Relaxed structures: V6PtIn

In V6PtIn, every In atom was replaced by Mg, Zn or Cd. Each began in the structure of V6PtIn, and the atoms and the lattice relaxed within its symmetry.

V6PtIn (Pm-3), relaxed in LDA (Quantum ESPRESSO):
{"group": "Pm-3", "cell": {"a": 4.779}, "sites": [["In", "1b", 0.5, 0.5, 0.5], ["Pt", "1a", 0, 0, 0], ["V", "6f", 0, 0.5, 0.2386]]}

V6PtIn (Pm-3), relaxed in MS-PBEl (VASP):
{"group": "Pm-3", "cell": {"a": 4.859}, "sites": [["In", "1b", 0.5, 0.5, 0.5], ["Pt", "1a", 0, 0, 0], ["V", "6f", 0, 0.5, 0.2412]]}

V6PtIn (Pm-3), relaxed in r2SCAN+D3(BJ) (our DFT code):
{"group": "Pm-3", "cell": {"a": 4.829}, "sites": [["In", "1b", 0.5, 0.5, 0.5], ["Pt", "1a", 0, 0, 0], ["V", "6f", 0, 0.5, 0.24]]}

V6PtMg (Pm-3), relaxed in PBEsol (our DFT code):
{"group": "Pm-3", "cell": {"a": 4.789}, "sites": [["Mg", "1b", 0.5, 0.5, 0.5], ["Pt", "1a", 0, 0, 0], ["V", "6f", 0, 0.5, 0.2444]]}

V6PtMg (Pm-3), relaxed in LDA (Quantum ESPRESSO):
{"group": "Pm-3", "cell": {"a": 4.742}, "sites": [["Mg", "1b", 0.5, 0.5, 0.5], ["Pt", "1a", 0, 0, 0], ["V", "6f", 0, 0.5, 0.2442]]}

V6PtMg (Pm-3), relaxed in MS-PBEl (VASP):
{"group": "Pm-3", "cell": {"a": 4.827}, "sites": [["Mg", "1b", 0.5, 0.5, 0.5], ["Pt", "1a", 0, 0, 0], ["V", "6f", 0, 0.5, 0.244]]}

V6PtMg (Pm-3), relaxed in r2SCAN+D3(BJ) (our DFT code):
{"group": "Pm-3", "cell": {"a": 4.788}, "sites": [["Mg", "1b", 0.5, 0.5, 0.5], ["Pt", "1a", 0, 0, 0], ["V", "6f", 0, 0.5, 0.2456]]}

V6PtZn (Pm-3), relaxed in PBEsol (our DFT code):
{"group": "Pm-3", "cell": {"a": 4.73}, "sites": [["Pt", "1a", 0, 0, 0], ["V", "6f", 0, 0.5, 0.2486], ["Zn", "1b", 0.5, 0.5, 0.5]]}

V6PtZn (Pm-3), relaxed in LDA (Quantum ESPRESSO):
{"group": "Pm-3", "cell": {"a": 4.685}, "sites": [["Pt", "1a", 0, 0, 0], ["V", "6f", 0, 0.5, 0.2489], ["Zn", "1b", 0.5, 0.5, 0.5]]}

V6PtZn (Pm-3), relaxed in MS-PBEl (VASP):
{"group": "Pm-3", "cell": {"a": 4.762}, "sites": [["Pt", "1a", 0, 0, 0], ["V", "6f", 0, 0.5, 0.2485], ["Zn", "1b", 0.5, 0.5, 0.5]]}

V6PtZn (Pm-3), relaxed in r2SCAN+D3(BJ) (our DFT code):
{"group": "Pm-3", "cell": {"a": 4.731}, "sites": [["Pt", "1a", 0, 0, 0], ["V", "6f", 0, 0.5, 0.2496], ["Zn", "1b", 0.5, 0.5, 0.5]]}

V6PtCd (Pm-3), relaxed in PBEsol (our DFT code):
{"group": "Pm-3", "cell": {"a": 4.809}, "sites": [["Cd", "1b", 0.5, 0.5, 0.5], ["Pt", "1a", 0, 0, 0], ["V", "6f", 0, 0.5, 0.2405]]}

V6PtCd (Pm-3), relaxed in LDA (Quantum ESPRESSO):
{"group": "Pm-3", "cell": {"a": 4.764}, "sites": [["Cd", "1b", 0.5, 0.5, 0.5], ["Pt", "1a", 0, 0, 0], ["V", "6f", 0, 0.5, 0.2402]]}

V6PtCd (Pm-3), relaxed in MS-PBEl (VASP):
{"group": "Pm-3", "cell": {"a": 4.845}, "sites": [["Cd", "1b", 0.5, 0.5, 0.5], ["Pt", "1a", 0, 0, 0], ["V", "6f", 0, 0.5, 0.2424]]}

V6PtCd (Pm-3), relaxed in r2SCAN+D3(BJ) (our DFT code):
{"group": "Pm-3", "cell": {"a": 4.811}, "sites": [["Cd", "1b", 0.5, 0.5, 0.5], ["Pt", "1a", 0, 0, 0], ["V", "6f", 0, 0.5, 0.2415]]}

V6PtCd (Pm-3), held on the lattice of V6PtIn, relaxed in r2SCAN (our DFT code):
{"group": "Pm-3", "cell": {"a": 4.857}, "sites": [["Cd", "1b", 0.5, 0.5, 0.5], ["Pt", "1a", 0, 0, 0], ["V", "6f", 0, 0.5, 0.241]]}

V6PtCd (Pm-3), held on the lattice of V6PtIn, relaxed in PBEsol (our DFT code):
{"group": "Pm-3", "cell": {"a": 4.825}, "sites": [["Cd", "1b", 0.5, 0.5, 0.5], ["Pt", "1a", 0, 0, 0], ["V", "6f", 0, 0.5, 0.2403]]}

V6PtCd (Pm-3), held on the lattice of V6PtIn, relaxed in LDA (Quantum ESPRESSO):
{"group": "Pm-3", "cell": {"a": 4.779}, "sites": [["Cd", "1b", 0.5, 0.5, 0.5], ["Pt", "1a", 0, 0, 0], ["V", "6f", 0, 0.5, 0.24]]}

V6PtCd (Pm-3), held on the lattice of V6PtIn, relaxed in MS-PBEl (VASP):
{"group": "Pm-3", "cell": {"a": 4.859}, "sites": [["Cd", "1b", 0.5, 0.5, 0.5], ["Pt", "1a", 0, 0, 0], ["V", "6f", 0, 0.5, 0.2422]]}

V6PtCd (Pm-3), held on the lattice of V6PtIn, relaxed in r2SCAN+D3(BJ) (our DFT code):
{"group": "Pm-3", "cell": {"a": 4.829}, "sites": [["Cd", "1b", 0.5, 0.5, 0.5], ["Pt", "1a", 0, 0, 0], ["V", "6f", 0, 0.5, 0.2413]]}
